Relaxed point defects in Li4Ta3NbO12 (R3)

Each is one defect in a periodic cell, named by the atoms that it adds and removes. Nearby atoms may have rearranged, and its site needn't be the most stable one. Unless it was free, the lattice is the bulk crystal's, which may come from another functional.

Nb in place of one O atom (Li16Nb5O47Ta12, charge -1), loosely relaxed in r2SCAN:
80
Lattice="-10.2727 0 0 -5.1364 -8.8964 0 -5.1364 -2.9655 9.2128" pbc="T T T"
O -12.196 -8.856 0.58
O -14.404 -7.27 0.568
O -9.302 -7.299 0.553
O -11.934 -6.156 0.57
O -6.773 -6.131 0.615
O -4.426 -4.411 0.587
O -6.727 -2.83 0.609
O -9.385 -1.656 0.603
O -9.695 -4.381 0.664
O -6.919 -8.844 0.758
O -4.257 -1.566 0.763
Ta -10.296 -5.989 1.526
Ta -5.111 -5.937 1.515
Ta -7.73 -1.491 1.513
Ta -2.557 -1.47 2.026
Li -12.846 -7.434 2.176
Li -7.644 -7.401 2.209
Li -5.137 -2.939 2.225
Li -10.212 -3.042 2.301
O -8.676 -5.811 2.811
O -6.026 -4.627 2.826
O -8.361 -2.927 2.85
O -13.729 -9.1 2.895
O -10.956 -7.351 2.899
O -5.749 -7.363 2.905
O -13.839 -5.819 2.893
O -11.189 -4.682 2.891
O -6.152 -1.323 2.893
O -8.646 -8.947 2.96
O -3.25 -2.985 2.97
O -11.167 -1.417 2.987
Ta -7.687 -4.475 3.719
Ta -10.384 -8.893 3.911
Ta -15.321 -8.83 3.918
Ta -12.796 -4.588 3.918
Li -15.372 -5.967 4.543
Li -10.29 -5.964 4.547
Li -7.694 -1.465 4.555
Li -17.959 -10.405 4.883
O -7.035 -5.891 5.098
O -9.27 -4.319 5.086
O -6.78 -3.177 5.095
O -14.73 -10.35 5.203
O -9.614 -10.332 5.181
O -16.956 -8.764 5.186
O -11.827 -8.743 5.217
O -14.472 -7.644 5.211
O -9.367 -7.595 5.212
O -12.173 -5.914 5.195
O -14.421 -4.328 5.191
O -11.93 -3.208 5.204
Ta -7.699 -7.411 6.093
Ta -10.243 -3.002 6.103
Ta -5.152 -2.987 6.102
Li -7.71 -4.427 6.265
Ta -12.841 -7.408 6.402
Li -10.3 -8.859 6.844
Li -15.364 -8.911 6.873
Li -12.843 -4.484 6.864
O -8.471 -6.077 7.416
O -5.91 -4.318 7.429
O -8.683 -2.947 7.366
O -16.31 -10.593 7.454
O -11.139 -10.577 7.478
O -13.488 -8.881 7.509
O -8.368 -8.859 7.455
O -16.443 -7.336 7.502
O -11.224 -7.258 7.487
O -13.757 -6.09 7.456
O -10.927 -4.368 7.508
O -13.838 -2.851 7.451
Nb -17.977 -10.406 8.384
Nb -12.763 -10.532 8.52
Nb -10.184 -5.819 8.547
Nb -15.6 -5.955 8.559
Nb -7.654 -4.52 8.683
Li -7.754 -7.553 9.069
Li -20.477 -11.856 9.198
Li -15.487 -11.842 9.19
Li -12.867 -7.428 9.206

Nb in place of one O atom (Li16Nb5O47Ta12, charge +2, atomic moments summing to 0.8 μB), loosely relaxed in r2SCAN:
80
Lattice="-10.2727 0 0 -5.1364 -8.8964 0 -5.1364 -2.9655 9.2128" pbc="T T T"
Li -10.314 -8.757 0.045
O -11.939 -6.107 0.527
O -12.187 -8.865 0.598
O -7.024 -8.83 0.621
O -14.426 -7.312 0.61
O -9.275 -7.243 0.558
O -6.772 -6.118 0.587
O -4.408 -4.508 0.588
O -9.621 -4.371 0.561
O -11.9 -2.789 0.58
O -9.408 -1.655 0.611
O -6.83 -2.834 0.657
O -4.241 -1.497 0.672
Ta -10.295 -5.906 1.43
Ta -5.16 -5.955 1.58
Ta -2.524 -1.463 1.604
Ta -7.779 -1.429 1.578
Li -7.724 -7.395 2.248
Li -10.272 -2.981 2.241
Li -12.825 -7.397 2.252
Li -5.154 -2.941 2.641
O -10.896 -7.353 2.836
O -8.708 -5.742 2.822
O -13.767 -9.054 2.883
O -8.608 -9.081 2.941
O -5.805 -7.379 2.905
O -13.84 -5.792 2.931
O -11.2 -4.676 2.865
O -6.057 -4.655 2.891
O -8.377 -2.896 2.925
O -3.209 -2.92 2.912
O -11.275 -1.34 2.908
O -6.165 -1.303 2.916
Ta -10.289 -8.877 3.83
Ta -12.835 -4.455 3.837
Ta -7.722 -4.441 3.817
Ta -15.406 -8.896 3.868
Li -10.187 -5.967 3.972
Li -5.134 -5.92 4.542
Li -7.677 -1.491 4.503
Li -2.593 -1.482 4.564
O -14.685 -10.348 5.122
O -9.643 -10.311 5.182
O -16.957 -8.787 5.218
O -11.848 -8.718 5.176
O -14.522 -7.613 5.194
O -9.375 -7.51 5.172
O -7.06 -5.881 5.179
O -9.322 -4.36 5.173
O -14.408 -4.279 5.18
O -11.925 -3.202 5.235
O -6.798 -3.175 5.17
O -12.136 -5.89 5.261
Ta -7.647 -7.421 6.133
Ta -5.159 -2.949 6.113
Ta -12.916 -7.532 6.213
Ta -10.316 -2.833 6.204
Nb -10.338 -5.757 6.379
Li -13.009 -4.441 6.755
Li -7.669 -4.424 6.85
Li -10.291 -8.917 6.879
Li -15.468 -8.882 6.966
O -8.362 -8.887 7.436
O -11.176 -10.569 7.474
O -13.538 -8.85 7.512
O -16.439 -7.259 7.495
O -11.286 -7.283 7.474
O -8.635 -6.184 7.478
O -13.794 -6.118 7.456
O -5.819 -4.36 7.483
O -13.879 -2.847 7.481
O -8.69 -2.818 7.464
O -16.319 -10.668 7.553
Nb -15.42 -5.882 8.434
Nb -18.099 -10.396 8.472
Nb -12.807 -10.442 8.468
Nb -10.286 -5.849 8.851
Li -7.697 -7.398 9.099
Li -12.855 -7.432 9.184
Li -5.156 -2.979 9.154

Nb in place of one O atom (Li16Nb5O47Ta12, charge +4, atomic moments summing to 0.9 μB), loosely relaxed in r2SCAN:
80
Lattice="-10.2727 0 0 -5.1364 -8.8964 0 -5.1364 -2.9655 9.2128" pbc="T T T"
Li -5.115 -0.041 0.025
Li -7.638 -4.592 0.137
O -7.076 -9.048 0.497
O -14.389 -7.308 0.542
O -9.282 -7.293 0.545
O -9.579 -4.46 0.543
O -4.525 -4.471 0.518
O -4.103 -1.771 0.522
O -12.159 -8.864 0.599
O -6.774 -6.27 0.588
O -11.914 -6.165 0.598
O -6.797 -2.83 0.599
O -9.369 -1.576 0.608
Ta -5.081 -6 1.515
Ta -10.293 -6.031 1.557
Ta -7.705 -1.425 1.631
Ta -2.544 -1.438 1.963
Li -12.81 -7.424 2.214
Li -7.686 -7.356 2.153
Li -5.109 -3.026 2.21
O -8.662 -8.952 2.82
O -8.672 -5.796 2.807
O -6.011 -4.676 2.793
O -3.211 -3.023 2.799
O -6.077 -1.335 2.833
O -13.737 -9.091 2.941
O -10.915 -7.362 2.907
O -5.798 -7.413 2.872
O -13.832 -5.843 2.862
O -11.184 -4.673 2.859
O -8.327 -2.911 2.864
O -11.207 -1.388 2.971
Li -10.212 -3.041 3.186
Ta -7.645 -4.49 3.701
Ta -12.818 -4.561 3.843
Ta -10.318 -8.922 3.89
Ta -15.375 -8.825 3.915
Li -10.246 -5.923 4.515
Li -5.138 -5.905 4.585
Li -7.749 -1.523 4.599
O -9.281 -4.228 5.039
O -14.377 -4.28 5.141
O -11.875 -3.208 5.142
O -6.737 -3.158 5.067
O -14.781 -10.348 5.223
O -9.581 -10.293 5.171
O -11.855 -8.754 5.152
O -14.485 -7.605 5.197
O -9.341 -7.599 5.192
O -12.155 -5.919 5.164
O -7.062 -5.826 5.183
Li -17.914 -10.351 5.278
O -16.9 -8.627 5.331
Ta -12.818 -7.426 6.149
Ta -5.137 -2.964 6.08
Ta -7.777 -7.336 6.161
Li -7.784 -4.249 6.173
Ta -10.281 -3.028 6.157
Li -15.344 -9.06 6.737
Li -12.865 -4.419 6.743
Li -10.222 -8.915 6.946
O -8.832 -5.975 7.323
O -11.189 -10.562 7.432
O -13.777 -6.076 7.352
O -13.79 -2.774 7.376
O -16.264 -10.598 7.467
O -13.531 -8.879 7.452
O -8.264 -8.801 7.501
O -11.334 -7.332 7.511
O -11.01 -4.373 7.508
O -5.794 -4.274 7.485
O -8.581 -3.055 7.495
O -16.891 -6.683 8.026
Nb -17.932 -10.439 8.431
Nb -12.826 -10.371 8.404
Nb -10.461 -5.933 8.498
Nb -7.52 -4.814 8.477
Nb -15.133 -5.932 8.637
Li -10.274 -11.821 9.106
Li -18.098 -7.714 9.174

Nb in place of one O atom (Li16Nb5O47Ta12, charge +6, atomic moments summing to 0.9 μB), loosely relaxed in r2SCAN:
80
Lattice="-10.2727 0 0 -5.1364 -8.8964 0 -5.1364 -2.9655 9.2128" pbc="T T T"
Li -12.896 -4.542 0.125
O -9.662 -4.469 0.419
O -7.053 -8.973 0.545
O -9.279 -7.313 0.502
O -14.369 -7.249 0.49
O -6.754 -6.182 0.533
O -11.923 -6.142 0.524
O -4.495 -4.441 0.514
O -11.825 -2.858 0.465
O -6.792 -2.821 0.51
O -4.162 -1.758 0.544
O -9.293 -1.473 0.526
O -12.145 -8.846 0.56
Li -7.729 -4.514 0.717
Ta -10.315 -6.005 1.498
Ta -5.049 -5.992 1.533
Ta -7.617 -1.381 1.648
Ta -2.544 -1.496 1.957
Li -12.819 -7.405 2.164
Li -7.696 -7.409 2.195
Li -5.079 -3.043 2.189
O -8.65 -5.755 2.67
O -6.029 -4.651 2.728
O -8.333 -2.957 2.723
O -10.909 -7.425 2.797
O -5.78 -7.432 2.797
O -6.039 -1.406 2.797
O -13.715 -9.101 2.885
O -8.599 -9.061 2.927
O -13.839 -5.843 2.851
O -11.202 -4.74 2.852
O -3.248 -3.006 2.874
O -11.197 -1.4 2.943
Li -10.23 -3.071 3.013
Ta -7.653 -4.478 3.667
Ta -10.369 -8.921 3.844
Ta -15.37 -8.839 3.869
Ta -12.839 -4.563 3.862
Li -10.31 -5.873 4.446
Li -5.144 -5.915 4.63
Li -7.748 -1.553 4.741
O -9.242 -4.275 5.007
Li -17.923 -10.398 5.127
O -11.883 -8.786 5.09
O -9.46 -7.556 5.083
O -7.072 -5.92 5.067
O -11.867 -3.239 5.125
O -6.74 -3.225 5.066
O -14.775 -10.369 5.174
O -9.628 -10.319 5.184
O -16.923 -8.666 5.232
O -14.501 -7.612 5.157
O -12.165 -5.93 5.152
O -14.375 -4.322 5.18
Ta -7.889 -7.405 5.981
Ta -12.838 -7.436 6.107
Li -7.692 -4.474 6.144
Ta -10.253 -3.054 6.103
Ta -5.132 -2.966 6.073
Li -15.361 -9.121 6.667
Li -12.831 -4.435 6.768
Li -10.224 -9.036 7.02
O -16.272 -10.664 7.421
O -13.555 -8.899 7.356
O -8.184 -8.768 7.421
O -11.253 -7.399 7.39
O -13.756 -6.133 7.397
O -8.494 -6.085 7.418
O -5.921 -4.607 7.424
O -10.85 -4.484 7.431
O -8.573 -2.996 7.443
O -13.841 -2.806 7.408
O -11.209 -10.709 7.471
Nb -17.922 -10.418 8.381
Nb -12.84 -10.227 8.45
Nb -10.499 -6.063 8.475
Nb -7.711 -4.518 8.507
Nb -15.093 -5.785 8.687
Li -10.274 -11.68 9.137
Li -10.3 -2.987 9.191

Nb in place of one Li atom (Li15Nb5O48Ta12, charge +4), loosely relaxed in r2SCAN:
80
Lattice="-10.2727 0 0 -5.1364 -8.8964 0 -5.1364 -2.9655 9.2128" pbc="T T T"
O -6.934 -8.879 0.598
O -12.215 -8.833 0.593
O -14.495 -7.336 0.596
O -9.294 -7.283 0.605
O -6.788 -6.151 0.594
O -11.933 -6.098 0.607
O -9.585 -4.402 0.613
O -4.495 -4.402 0.599
O -11.823 -2.798 0.587
O -6.706 -2.792 0.591
O -4.202 -1.682 0.592
O -9.383 -1.57 0.6
Ta -10.27 -5.931 1.626
Ta -5.221 -5.818 1.624
Ta -2.624 -1.609 1.628
Ta -7.563 -1.464 1.629
Li -5.133 -2.964 2.18
Li -12.858 -7.427 2.277
Li -7.678 -7.416 2.282
Li -10.275 -2.941 2.288
O -13.758 -9.108 2.89
O -8.625 -9.093 2.863
O -10.924 -7.363 2.883
O -5.772 -7.354 2.896
O -13.838 -5.779 2.87
O -8.702 -5.78 2.886
O -11.187 -4.644 2.882
O -6.066 -4.615 2.895
O -8.359 -2.915 2.871
O -3.236 -2.942 2.896
O -11.284 -1.319 2.892
O -6.103 -1.337 2.901
Ta -15.408 -8.896 3.838
Ta -10.231 -8.86 3.862
Ta -12.831 -4.504 3.859
Ta -7.754 -4.426 3.859
Li -17.923 -10.365 4.576
Li -12.876 -10.337 4.581
Li -5.152 -5.979 4.575
Li -10.268 -5.926 4.583
O -14.774 -10.331 5.193
O -9.592 -10.328 5.191
O -16.972 -8.72 5.187
O -11.817 -8.75 5.198
O -14.475 -7.623 5.189
O -9.366 -7.6 5.168
O -12.165 -5.877 5.171
O -7.055 -5.856 5.201
O -14.415 -4.317 5.194
O -9.279 -4.307 5.166
O -11.942 -3.176 5.195
O -6.804 -3.148 5.198
Ta -5.134 -2.963 6.038
Ta -12.82 -7.405 6.103
Ta -7.719 -7.396 6.103
Ta -10.281 -2.986 6.101
Li -15.404 -8.894 6.656
Li -10.289 -8.898 6.893
Li -7.689 -4.453 6.891
Li -12.838 -4.431 6.898
O -16.281 -10.543 7.455
O -13.539 -8.825 7.458
O -8.376 -8.837 7.487
O -16.408 -7.318 7.46
O -11.298 -7.271 7.494
O -13.746 -6.127 7.483
O -8.596 -6.144 7.491
O -10.921 -4.361 7.5
O -8.703 -2.826 7.481
O -11.169 -10.66 7.599
O -5.718 -4.339 7.606
O -13.918 -2.788 7.6
Nb -17.826 -10.256 8.437
Nb -13.013 -10.309 8.436
Nb -15.386 -6.123 8.442
Nb -10.272 -5.929 8.4
Nb -5.13 -2.967 9.103
Li -12.768 -7.375 9.166
Li -7.77 -7.364 9.168
Li -10.281 -3.041 9.167

Nb in place of one Li atom (Li15Nb5O48Ta12, charge +3, atomic moments summing to 0.9 μB), loosely relaxed in r2SCAN:
80
Lattice="-10.2727 0 0 -5.1364 -8.8964 0 -5.1364 -2.9655 9.2128" pbc="T T T"
O -6.933 -8.861 0.614
O -12.241 -8.841 0.607
O -9.276 -7.29 0.616
O -14.458 -7.236 0.64
O -11.899 -6.081 0.582
O -6.795 -6.119 0.604
O -9.583 -4.403 0.607
O -4.494 -4.368 0.625
O -11.825 -2.804 0.586
O -6.711 -2.799 0.593
O -4.202 -1.657 0.589
O -9.37 -1.612 0.59
Ta -10.277 -5.931 1.6
Ta -5.222 -5.811 1.621
Ta -7.574 -1.49 1.643
Ta -2.594 -1.54 1.578
Li -5.097 -2.955 2.199
Li -12.88 -7.414 2.269
Li -7.676 -7.412 2.275
Li -10.289 -2.952 2.277
O -13.764 -9.108 2.892
O -8.629 -9.086 2.872
O -10.936 -7.368 2.874
O -5.776 -7.335 2.918
O -13.834 -5.763 2.875
O -8.704 -5.785 2.899
O -11.176 -4.65 2.885
O -6.07 -4.604 2.925
O -8.375 -2.915 2.881
O -3.199 -2.915 2.889
O -11.276 -1.319 2.894
O -6.107 -1.344 2.903
Ta -15.415 -8.891 3.837
Ta -12.832 -4.475 3.839
Ta -10.239 -8.855 3.859
Ta -7.766 -4.437 3.871
Li -12.805 -1.483 4.544
Li -12.883 -10.34 4.597
Li -5.159 -5.977 4.56
Li -10.281 -5.911 4.586
O -14.781 -10.322 5.204
O -9.609 -10.337 5.177
O -16.988 -8.732 5.182
O -11.824 -8.748 5.194
O -14.483 -7.626 5.199
O -9.375 -7.603 5.174
O -12.179 -5.87 5.181
O -7.068 -5.866 5.212
O -14.433 -4.322 5.156
O -9.287 -4.296 5.185
O -11.943 -3.175 5.203
O -6.824 -3.143 5.207
Ta -5.139 -2.979 6.031
Ta -12.827 -7.403 6.11
Ta -7.725 -7.415 6.114
Ta -10.296 -2.963 6.129
Li -15.401 -8.921 6.706
Li -12.822 -4.457 6.849
Li -10.302 -8.904 6.882
Li -7.69 -4.461 6.887
O -16.275 -10.563 7.495
O -13.495 -8.848 7.468
O -8.396 -8.847 7.486
O -16.414 -7.338 7.459
O -11.286 -7.266 7.489
O -13.75 -6.14 7.483
O -8.595 -6.148 7.498
O -10.925 -4.37 7.505
O -13.861 -2.821 7.493
O -8.693 -2.829 7.486
O -11.132 -10.658 7.601
O -5.736 -4.379 7.567
Nb -15.407 -6.112 8.43
Nb -10.268 -5.93 8.411
Nb -17.889 -10.294 8.451
Nb -12.974 -10.344 8.46
Nb -15.286 -2.968 9.053
Li -12.788 -7.385 9.156
Li -7.764 -7.377 9.189
Li -10.306 -3.01 9.156

One interstitial Li atom (Li45Nb11O132Ta33, charge +1), loosely relaxed in r2SCAN:
221
Lattice="10.2727 -8.8964 0 -10.2727 -2.9655 9.2128 -2.5682 -10.3792 -9.2128" pbc="T T T"
O 3.234 -14.775 -8.599
O 1.004 -13.19 -8.603
Ta 2.573 -16.305 -7.664
Ta 0.006 -11.859 -7.662
Li 5.137 -17.791 -7
Li 2.579 -13.341 -6.998
O 4.221 -19.481 -6.301
O 1.928 -17.74 -6.305
O 4.143 -16.146 -6.305
O 1.666 -15.027 -6.305
O 6.798 -15.024 -6.297
O -0.64 -13.297 -6.31
O 4.513 -13.28 -6.298
O -3.569 -11.701 -6.308
O 1.57 -11.706 -6.301
O -0.914 -10.575 -6.315
O -3.217 -8.833 -6.315
Ta 2.567 -19.274 -5.368
Ta 0.013 -14.831 -5.379
Ta 5.148 -14.83 -5.362
Ta -2.567 -10.363 -5.383
Ta 2.568 -10.379 -5.362
Li 2.574 -16.314 -4.686
Li -5.144 -11.853 -4.7
Li 0.011 -11.863 -4.699
Li 5.124 -11.87 -4.677
Li -2.563 -7.414 -4.69
O 1.004 -19.115 -4.006
O 3.49 -18 -4.004
O 0.65 -16.259 -4.011
O 5.792 -16.257 -4.007
O -1.57 -14.687 -4.037
O 3.577 -14.671 -4.008
O 0.913 -13.554 -4.008
O -4.231 -13.535 -4.037
O 6.063 -13.543 -4.002
O -7.056 -11.812 -4.007
O -1.902 -11.807 -4.039
O 3.213 -11.813 -4.004
O -4.127 -10.221 -4.013
O 1.002 -10.226 -4.003
O -1.653 -9.102 -4.009
O 3.482 -9.1 -3.997
O 0.645 -7.369 -4.007
O -1.562 -5.779 -3.999
Ta -2.567 -13.342 -3.151
Ta 0.004 -17.787 -3.069
Ta 2.567 -13.35 -3.074
Ta -7.697 -13.344 -3.066
Ta -5.129 -8.897 -3.074
Ta -0.003 -8.899 -3.069
Ta 7.698 -13.382 -3.032
Ta 5.109 -8.87 -3.031
Li -5.127 -14.825 -2.39
Li -0.003 -14.822 -2.391
Li 5.127 -14.83 -2.384
Li -7.699 -10.379 -2.393
Li -2.567 -10.387 -2.394
Li 2.561 -10.386 -2.385
Li 0.004 -5.938 -2.385
Li 7.705 -10.381 -2.224
O -0.656 -19.214 -1.708
O 1.566 -17.653 -1.71
O -3.565 -17.631 -1.71
O -6.033 -16.505 -1.71
O -0.899 -16.5 -1.7
O 4.232 -16.515 -1.712
O -8.358 -14.768 -1.712
O -3.209 -14.764 -1.746
O 1.908 -14.773 -1.713
O -6.132 -13.205 -1.7
O -1.016 -13.186 -1.744
O 4.123 -13.203 -1.71
O -8.599 -12.057 -1.708
O -3.478 -12.075 -1.744
O 1.649 -12.068 -1.708
O 6.799 -12.072 -1.693
O -5.783 -10.331 -1.71
O -0.665 -10.325 -1.699
O 4.464 -10.319 -1.695
O -3.571 -8.76 -1.708
O 1.562 -8.757 -1.709
O 6.698 -8.747 -1.697
O -0.906 -7.616 -1.708
O 4.232 -7.607 -1.7
O -3.234 -5.885 -1.706
O 1.909 -5.876 -1.71
O -1.002 -4.321 -1.692
Nb -7.703 -16.311 -0.772
Nb -2.567 -16.303 -0.766
Nb 2.571 -16.312 -0.773
Nb -5.132 -11.857 -0.764
Nb 0.001 -11.864 -0.763
Nb 5.125 -11.863 -0.762
Nb -10.256 -11.846 -0.76
Nb -2.564 -7.43 -0.757
Nb 2.549 -7.413 -0.755
Nb 0.005 -2.971 -0.761
Li -2.571 -13.341 -0.509
Li -5.135 -17.783 -0.044
Li 0.001 -17.795 -0.049
Li 2.564 -13.353 -0.042
Li -7.702 -13.343 -0.048
Li -5.138 -8.902 -0.043
Li 0.002 -8.904 -0.045
Li 5.139 -8.895 -0.027
Li -2.572 -4.45 -0.027
Li 2.575 -4.447 -0.041
O -1.572 -20.595 0.609
O -4.213 -19.452 0.611
O -1.899 -17.719 0.621
O -4.136 -16.154 0.621
O 0.972 -16.16 0.609
O -6.769 -15 0.607
O 3.474 -15.029 0.619
O -1.687 -14.918 0.62
O -9.609 -13.299 0.609
O -4.371 -13.315 0.619
O 0.656 -13.302 0.619
O -1.641 -11.795 0.624
O -6.692 -11.727 0.625
O 3.551 -11.717 0.618
O -9.347 -10.572 0.613
O -4.217 -10.575 0.623
O 0.894 -10.581 0.626
O 6.053 -10.573 0.611
O -7.048 -8.86 0.61
O -1.9 -8.876 0.61
O 3.221 -8.859 0.612
O 8.363 -8.852 0.61
O -4.143 -7.276 0.619
O 0.99 -7.269 0.611
O 6.137 -7.258 0.616
O -1.652 -6.133 0.615
O 3.489 -6.123 0.613
O -4.487 -4.415 0.613
O 0.663 -4.409 0.614
O -1.574 -2.813 0.611
O 0.924 -1.679 0.614
Ta -2.56 -19.26 1.548
Li -2.562 -13.346 1.54
Ta -5.141 -5.939 1.55
Ta -5.139 -14.828 1.563
Ta 0.008 -14.831 1.564
Ta -7.694 -10.383 1.558
Ta -2.569 -10.378 1.572
Ta 2.56 -10.38 1.556
Ta -0.002 -5.929 1.557
Ta -2.569 -1.48 1.552
Li -2.573 -16.309 2.24
Li -10.269 -11.86 2.213
Li -5.133 -11.858 2.246
Li 0.005 -11.872 2.244
Li 5.131 -11.865 2.215
Li -7.71 -7.414 2.218
Li -2.569 -7.422 2.223
Li 2.576 -7.417 2.217
Li 0.004 -2.964 2.212
O -0.655 -16.264 2.908
O 1.543 -14.659 2.918
O -3.539 -14.607 2.905
O -0.986 -13.554 2.904
O -6.048 -13.541 2.911
O -3.177 -11.869 2.905
O -8.352 -11.814 2.912
O 1.918 -11.811 2.918
O -11.271 -10.222 2.908
O -6.138 -10.23 2.916
O -0.997 -10.229 2.913
O 4.13 -10.222 2.907
O -8.617 -9.104 2.91
O -3.483 -9.127 2.921
O 1.652 -9.099 2.912
O -5.787 -7.375 2.911
O -0.647 -7.366 2.912
O -3.578 -5.786 2.907
O 1.574 -5.78 2.899
O -6.059 -4.661 2.911
O -0.919 -4.655 2.903
O -3.223 -2.922 2.898
Ta -10.269 -8.897 3.848
Ta -2.579 -4.454 3.834
Ta 2.572 -13.337 3.857
Ta -5.146 -8.898 3.859
Ta 0.003 -8.894 3.853
Ta -2.566 -13.345 4.04
Li 0.014 -14.836 4.534
Li -7.709 -10.383 4.529
Li -2.566 -10.364 4.54
Li 2.574 -10.377 4.528
Li -5.14 -5.934 4.529
Li -0.003 -5.942 4.517
O 0.997 -13.186 5.211
O -4.487 -10.34 5.209
O 0.655 -10.327 5.213
O -6.698 -8.748 5.213
O -1.559 -8.735 5.212
O -9.353 -7.623 5.206
O -4.22 -7.621 5.206
O 0.918 -7.617 5.211
O -7.06 -5.884 5.205
O -1.92 -5.876 5.2
O -4.131 -4.292 5.204
O -6.786 -3.172 5.212
O -1.886 -14.789 5.255
O -4.155 -13.212 5.259
O -1.657 -12.033 5.258
Ta -7.706 -7.413 6.148
Ta -2.569 -7.405 6.142
Ta 0.039 -11.849 6.181
Li -5.13 -8.892 6.833
Li 0.005 -8.887 6.829
Li -7.695 -4.455 6.833
O -0.651 -13.285 7.515
O -0.888 -10.568 7.521
O -3.22 -8.831 7.5
O -6.135 -7.271 7.499
O -8.603 -6.135 7.504
O -8.697 -2.825 7.508
Nb -2.56 -10.367 8.449
Li 0.004 -11.863 9.184
